Relaxed structures from a DFT study of the Σ25 (430)[001] symmetric tilt grain boundary in bcc W

They can include metastable forms and reference structures, such as a clean host or a free molecule. Learned potentials proposed many of the starting structures, and made any amorphous part.

One form of the boundary (W84), relaxed in r2SCAN:
84
Lattice="3.169 0 0 0 15.8449 0 0 0 26.9995" pbc="T T T"
W 2.759 13.62 0.005
W 1.201 0 0.332
W 2.759 2.225 0.658
W 1.111 4.434 1.047
W 2.646 6.641 1.323
W 1.055 8.864 1.558
W 2.685 11.104 1.83
W 1.18 13.321 2.228
W 2.815 15.518 2.539
W 1.21 1.912 2.847
W 2.679 4.14 3.304
W 1.021 6.315 3.591
W 2.575 8.528 3.759
W 1.046 10.799 3.964
W 2.831 13.042 4.523
W 1.344 15.202 4.785
W 2.917 1.596 4.958
W 0.998 3.876 5.685
W 2.479 6.072 5.912
W 0.869 8.299 5.97
W 2.502 10.55 6.036
W 1.584 1.475 7.082
W 1.584 12.896 7.082
W 0 15.087 7.082
W 0.666 10.55 8.128
W 2.3 8.299 8.193
W 0.69 6.072 8.252
W 2.171 3.876 8.478
W 0.252 1.596 9.205
W 1.825 15.202 9.378
W 0.338 13.042 9.64
W 2.123 10.799 10.2
W 0.594 8.528 10.405
W 2.148 6.315 10.572
W 0.49 4.14 10.859
W 1.959 1.912 11.316
W 0.354 15.518 11.625
W 1.989 13.321 11.935
W 0.484 11.104 12.334
W 2.114 8.864 12.605
W 0.523 6.641 12.84
W 2.058 4.434 13.117
W 0.41 2.225 13.505
W 1.968 0 13.832
W 0.41 13.62 14.158
W 2.058 11.411 14.546
W 0.523 9.204 14.823
W 2.114 6.981 15.058
W 0.484 4.74 15.329
W 1.989 2.524 15.728
W 0.354 0.327 16.038
W 1.959 13.933 16.347
W 0.49 11.705 16.804
W 2.148 9.53 17.091
W 0.594 7.317 17.258
W 2.123 5.046 17.463
W 0.338 2.803 18.023
W 1.825 0.643 18.285
W 0.252 14.249 18.458
W 2.171 11.969 19.185
W 0.69 9.773 19.411
W 0.666 5.295 19.536
W 2.3 7.546 19.47
W 0 0.758 20.581
W 1.584 2.949 20.581
W 1.584 14.37 20.581
W 2.502 5.295 21.627
W 0.869 7.546 21.693
W 2.479 9.773 21.752
W 0.998 11.969 21.978
W 2.917 14.249 22.705
W 1.344 0.643 22.878
W 2.831 2.803 23.14
W 1.046 5.046 23.699
W 2.575 7.317 23.904
W 1.021 9.53 24.072
W 2.679 11.705 24.359
W 1.21 13.933 24.816
W 2.815 0.327 25.124
W 1.18 2.524 25.435
W 2.685 4.74 25.833
W 1.055 6.981 26.105
W 2.646 9.204 26.34
W 1.111 11.411 26.616

One form of the boundary (W84), relaxed in r2SCAN:
84
Lattice="3.169 0 0 0 15.8449 0 0 0 27.0241" pbc="T T T"
W 1.839 14.831 0.195
W 0.249 1.211 0.613
W 1.785 3.432 1.07
W 0.16 5.643 1.355
W 1.732 7.864 1.551
W 0.164 10.093 1.732
W 1.795 12.317 1.99
W 0.256 14.53 2.39
W 1.845 0.912 2.802
W 0.195 3.132 3.304
W 1.734 5.303 3.629
W 0.123 7.511 3.794
W 1.72 9.759 3.93
W 0.202 12.026 4.155
W 1.906 14.249 4.613
W 0.35 0.591 4.946
W 1.741 2.811 5.665
W 0.086 5.001 5.966
W 1.654 7.252 6.046
W 0.072 9.489 6.106
W 1.734 11.754 6.222
W 0.534 14.061 6.955
W 2.23 0.413 7.14
W 1.557 4.929 8.327
W 3.152 7.172 8.302
W 1.579 9.403 8.29
W 3.162 11.647 8.274
W 3.089 2.685 8.509
W 1.077 0.379 9.367
W 2.737 14.064 9.636
W 1.439 11.804 10.326
W 3.086 9.548 10.477
W 1.492 7.323 10.563
W 3.037 5.103 10.679
W 1.383 2.926 10.979
W 2.86 0.715 11.521
W 1.296 14.334 11.929
W 2.973 12.109 12.405
W 1.444 9.857 12.663
W 3.032 7.623 12.82
W 1.421 5.418 12.994
W 2.96 3.23 13.274
W 1.33 1.014 13.707
W 2.92 14.634 14.125
W 1.384 12.413 14.582
W 3.009 10.202 14.867
W 1.437 7.981 15.063
W 3.005 5.752 15.245
W 1.374 3.528 15.502
W 2.913 1.315 15.902
W 1.324 14.933 16.315
W 2.974 12.713 16.817
W 1.434 10.542 17.141
W 3.046 8.334 17.306
W 1.449 6.086 17.442
W 2.967 3.819 17.667
W 1.263 1.596 18.125
W 2.819 15.254 18.458
W 1.428 13.034 19.177
W 3.083 10.844 19.478
W 3.097 6.356 19.619
W 1.515 8.593 19.558
W 1.435 4.091 19.734
W 2.635 1.784 20.467
W 0.939 15.432 20.652
W 0.007 4.198 21.786
W 1.59 6.442 21.802
W 0.017 8.673 21.814
W 1.612 10.916 21.839
W 0.079 13.159 22.021
W 2.092 15.466 22.879
W 0.432 1.781 23.148
W 1.73 4.041 23.838
W 0.083 6.297 23.989
W 1.677 8.522 24.075
W 0.132 10.742 24.191
W 1.786 12.919 24.491
W 0.309 15.13 25.033
W 1.873 1.511 25.441
W 0.196 3.736 25.917
W 1.725 5.988 26.175
W 0.137 8.222 26.332
W 1.748 10.427 26.506
W 0.209 12.615 26.786

One form of the boundary (W88), relaxed in r2SCAN:
88
Lattice="3.169 0 0 0 15.8449 0 0 0 28.2997" pbc="T T T"
W 2.964 11.491 0.22
W 1.396 13.701 0.505
W 2.988 0.022 0.743
W 1.393 2.187 0.985
W 2.96 4.396 1.29
W 1.352 6.66 1.618
W 2.919 8.923 2.052
W 1.342 11.171 2.414
W 2.964 13.372 2.79
W 1.408 15.526 3.063
W 3.011 1.851 3.262
W 1.421 4.074 3.465
W 2.956 6.356 3.743
W 1.275 8.608 4.224
W 2.843 10.849 4.586
W 1.377 13.047 5.13
W 3.032 15.202 5.426
W 1.482 1.568 5.54
W 3.075 3.785 5.639
W 1.43 6.054 5.797
W 2.701 8.337 6.498
W 1.043 10.519 6.73
W 3.129 12.825 7.715
W 3.159 1.434 7.821
W 1.579 3.657 7.827
W 3.162 5.897 7.835
W 1.572 15.06 7.806
W 2.176 10.532 8.945
W 0.509 8.333 9.146
W 1.734 6.029 9.874
W 0.085 3.76 10.016
W 1.673 1.539 10.099
W 0.116 15.158 10.194
W 1.776 12.998 10.49
W 0.341 10.796 11.105
W 1.907 8.57 11.44
W 0.21 6.319 11.925
W 1.741 4.036 12.19
W 0.151 1.807 12.377
W 1.755 15.48 12.562
W 0.201 13.332 12.853
W 1.831 11.127 13.254
W 0.254 8.875 13.62
W 1.816 6.616 14.049
W 0.205 4.354 14.37
W 1.773 2.144 14.655
W 0.181 15.823 14.893
W 1.776 13.658 15.135
W 0.209 11.449 15.44
W 1.817 9.185 15.768
W 0.25 6.922 16.202
W 1.827 4.674 16.564
W 0.205 2.473 16.94
W 1.761 0.319 17.213
W 0.158 13.994 17.411
W 1.748 11.771 17.615
W 0.213 9.489 17.893
W 1.894 7.237 18.374
W 0.326 4.996 18.736
W 1.792 2.797 19.28
W 0.137 0.642 19.576
W 1.687 14.277 19.69
W 0.094 12.06 19.788
W 1.739 9.791 19.946
W 0.468 7.508 20.648
W 2.126 5.326 20.88
W 0.04 3.02 21.865
W 1.597 0.785 21.956
W 0.007 9.948 21.985
W 1.59 12.188 21.976
W 0.01 14.411 21.971
W 0.993 5.313 23.095
W 2.66 7.512 23.296
W 1.435 9.816 24.024
W 3.084 12.085 24.166
W 1.496 14.306 24.249
W 3.053 0.687 24.344
W 1.392 2.847 24.64
W 2.828 5.049 25.255
W 1.262 7.275 25.589
W 2.959 9.526 26.075
W 1.428 11.809 26.34
W 3.018 14.038 26.527
W 1.414 0.365 26.712
W 2.968 2.513 27.002
W 1.338 4.718 27.404
W 2.915 6.97 27.77
W 1.353 9.229 28.198

One form of the boundary (W166), relaxed in r2SCAN:
166
Lattice="6.338 0 0 0 15.8449 0 0 0 26.7647" pbc="T T T"
W 1.254 13.169 0.302
W 4.421 13.155 0.311
W 2.897 15.337 0.57
W 6.062 15.344 0.566
W 1.288 1.755 0.807
W 4.457 1.758 0.808
W 2.677 3.997 1.364
W 5.849 4 1.376
W 0.99 6.156 1.641
W 4.163 6.169 1.631
W 2.545 8.393 1.783
W 5.732 8.403 1.77
W 4.173 10.609 1.948
W 1.191 10.68 2.145
W 2.971 12.859 2.683
W 6.154 12.914 2.653
W 1.477 15.091 2.815
W 4.637 15.098 2.821
W 3.024 1.494 2.892
W 6.19 1.49 2.89
W 3.965 3.835 3.931
W 0.78 3.836 3.987
W 2.375 6.042 3.953
W 5.544 6.069 3.955
W 0.816 8.278 3.954
W 3.935 8.278 3.952
W 5.545 10.495 3.951
W 1.733 1.495 5.01
W 4.905 1.491 5.013
W 0.119 15.099 5.083
W 3.277 15.091 5.09
W 1.783 12.86 5.219
W 4.941 12.917 5.258
W 3.561 10.684 5.756
W 0.577 10.612 5.958
W 2.206 8.396 6.123
W 5.356 8.407 6.135
W 0.588 6.173 6.275
W 3.762 6.16 6.268
W 2.075 4.002 6.543
W 5.241 4.003 6.534
W 0.298 1.761 7.094
W 3.467 1.762 7.095
W 1.857 15.34 7.333
W 5.03 15.349 7.339
W 0.333 13.16 7.593
W 3.5 13.17 7.603
W 2.044 10.95 8.023
W 5.166 10.961 7.968
W 0.502 8.696 8.323
W 3.677 8.711 8.298
W 5.249 6.482 8.55
W 2.08 6.486 8.553
W 0.437 4.293 8.841
W 3.605 4.29 8.843
W 1.948 2.074 9.239
W 5.116 2.077 9.238
W 0.336 15.68 9.545
W 3.505 15.683 9.544
W 1.95 13.463 9.847
W 5.12 13.46 9.844
W 0.425 11.257 10.201
W 3.599 11.256 10.208
W 2.06 9.042 10.513
W 5.228 9.042 10.509
W 0.474 6.803 10.786
W 3.645 6.813 10.77
W 2.01 4.592 11.086
W 5.183 4.593 11.081
W 0.367 2.389 11.443
W 3.535 2.386 11.44
W 1.921 0.169 11.743
W 5.089 0.166 11.74
W 0.363 13.772 12.047
W 3.532 13.776 12.048
W 2.022 11.557 12.445
W 5.191 11.558 12.448
W 0.495 9.368 12.734
W 3.667 9.364 12.741
W 5.262 7.141 12.987
W 2.088 7.151 12.968
W 0.413 4.886 13.322
W 3.628 4.901 13.262
W 1.917 2.69 13.694
W 5.084 2.676 13.685
W 0.276 0.501 13.949
W 3.441 0.508 13.953
W 1.881 14.087 14.19
W 5.05 14.09 14.189
W 3.661 11.848 14.746
W 0.489 11.845 14.758
W 2.175 9.676 15.014
W 5.348 9.688 15.023
W 0.606 7.442 15.152
W 3.793 7.452 15.166
W 2.165 5.236 15.331
W 5.147 5.165 15.528
W 0.184 2.93 16.035
W 3.367 2.986 16.066
W 1.701 0.747 16.203
W 4.861 0.754 16.197
W 0.148 14.355 16.272
W 3.314 14.351 16.275
W 0.793 5.35 17.334
W 2.403 7.567 17.334
W 5.521 7.567 17.336
W 0.794 9.776 17.338
W 3.963 9.803 17.335
W 2.373 12.01 17.313
W 5.558 12.009 17.369
W 4.605 14.35 18.392
W 1.433 14.354 18.395
W 6.219 0.746 18.465
W 3.061 0.754 18.473
W 1.397 2.928 18.64
W 4.555 2.985 18.601
W 2.777 5.161 19.138
W 5.761 5.233 19.34
W 0.982 7.438 19.518
W 4.132 7.449 19.506
W 2.576 9.685 19.65
W 5.75 9.672 19.658
W 1.097 11.842 19.916
W 4.263 11.843 19.926
W 2.871 14.083 20.477
W 6.04 14.084 20.477
W 1.308 0.496 20.721
W 4.481 0.505 20.715
W 2.837 2.675 20.985
W 6.005 2.685 20.976
W 1.172 4.884 21.35
W 4.294 4.895 21.405
W 2.661 7.134 21.681
W 5.836 7.149 21.705
W 1.089 9.363 21.932
W 4.258 9.359 21.935
W 2.733 11.554 22.226
W 5.901 11.552 22.224
W 1.222 13.768 22.62
W 4.39 13.771 22.621
W 2.833 0.162 22.926
W 6.002 0.165 22.927
W 1.218 2.384 23.226
W 4.388 2.382 23.229
W 2.739 4.588 23.59
W 5.913 4.588 23.583
W 1.11 6.803 23.891
W 4.278 6.803 23.895
W 2.693 9.032 24.153
W 5.864 9.042 24.168
W 1.155 11.252 24.463
W 4.328 11.253 24.469
W 2.803 13.459 24.822
W 5.971 13.456 24.825
W 1.249 15.679 25.122
W 4.417 15.676 25.126
W 2.806 2.069 25.43
W 5.975 2.073 25.43
W 1.147 4.287 25.83
W 4.316 4.288 25.827
W 2.671 6.481 26.124
W 5.843 6.477 26.116
W 1.076 8.704 26.37
W 4.25 8.694 26.35
W 2.71 10.944 26.644
W 5.925 10.959 26.705

The cleaved cell (W84), relaxed in r2SCAN with forces of up to 0.16 eV/Å left:
84
Lattice="3.169 0 0 0 15.8449 0 0 0 39.9995" pbc="T T F"
W 2.024 1.106 6.925
W 0.443 14.9 7.174
W 2.03 12.679 7.495
W 0.45 10.461 7.802
W 2.036 8.266 8.095
W 0.45 6.051 8.396
W 2.032 3.836 8.671
W 0.439 1.606 8.931
W 2.021 15.193 9.336
W 0.442 12.986 9.629
W 2.033 10.772 9.951
W 0.458 8.566 10.244
W 2.042 6.346 10.539
W 0.448 4.117 10.833
W 2.019 1.894 11.187
W 0.432 15.531 11.522
W 2.022 13.304 11.861
W 0.453 11.098 12.178
W 2.05 8.892 12.481
W 0.466 6.673 12.76
W 2.038 4.445 13.053
W 0.426 2.23 13.399
W 1.995 0.005 13.734
W 0.421 13.625 14.059
W 2.037 11.417 14.425
W 0.487 9.226 14.709
W 2.08 7.006 14.969
W 0.467 4.756 15.244
W 1.989 2.534 15.63
W 0.36 0.336 15.936
W 1.96 13.94 16.248
W 0.478 11.721 16.694
W 2.125 9.55 16.987
W 0.571 7.34 17.159
W 2.106 5.062 17.375
W 0.327 2.818 17.919
W 1.822 0.657 18.181
W 0.25 14.267 18.357
W 2.155 11.992 19.075
W 0.671 9.801 19.304
W 0.647 5.323 19.439
W 2.281 7.574 19.371
W 3.165 0.781 20.476
W 1.593 2.978 20.456
W 1.58 14.394 20.483
W 2.486 5.327 21.527
W 0.853 7.58 21.591
W 2.462 9.81 21.654
W 0.969 11.996 21.873
W 2.9 14.277 22.61
W 1.329 0.668 22.773
W 2.821 2.827 23.028
W 1.029 5.077 23.588
W 2.564 7.356 23.8
W 1.011 9.569 23.979
W 2.665 11.74 24.278
W 1.182 13.955 24.724
W 2.781 0.347 25.025
W 1.152 2.543 25.323
W 2.672 4.767 25.706
W 1.057 7.026 25.988
W 2.651 9.248 26.253
W 1.102 11.444 26.551
W 2.72 13.643 26.925
W 1.143 0.018 27.235
W 2.714 2.234 27.552
W 1.101 4.453 27.888
W 2.672 6.684 28.18
W 1.088 8.915 28.478
W 2.685 11.11 28.796
W 1.119 13.319 29.149
W 2.713 15.541 29.463
W 1.119 1.914 29.777
W 2.689 4.13 30.097
W 1.096 6.358 30.402
W 2.68 8.567 30.675
W 1.104 10.82 31.059
W 2.695 13.034 31.327
W 1.114 15.244 31.605
W 2.7 1.611 31.928
W 1.11 3.818 32.226
W 2.688 6.053 32.537
W 1.102 8.28 32.839
W 2.685 10.334 33.074
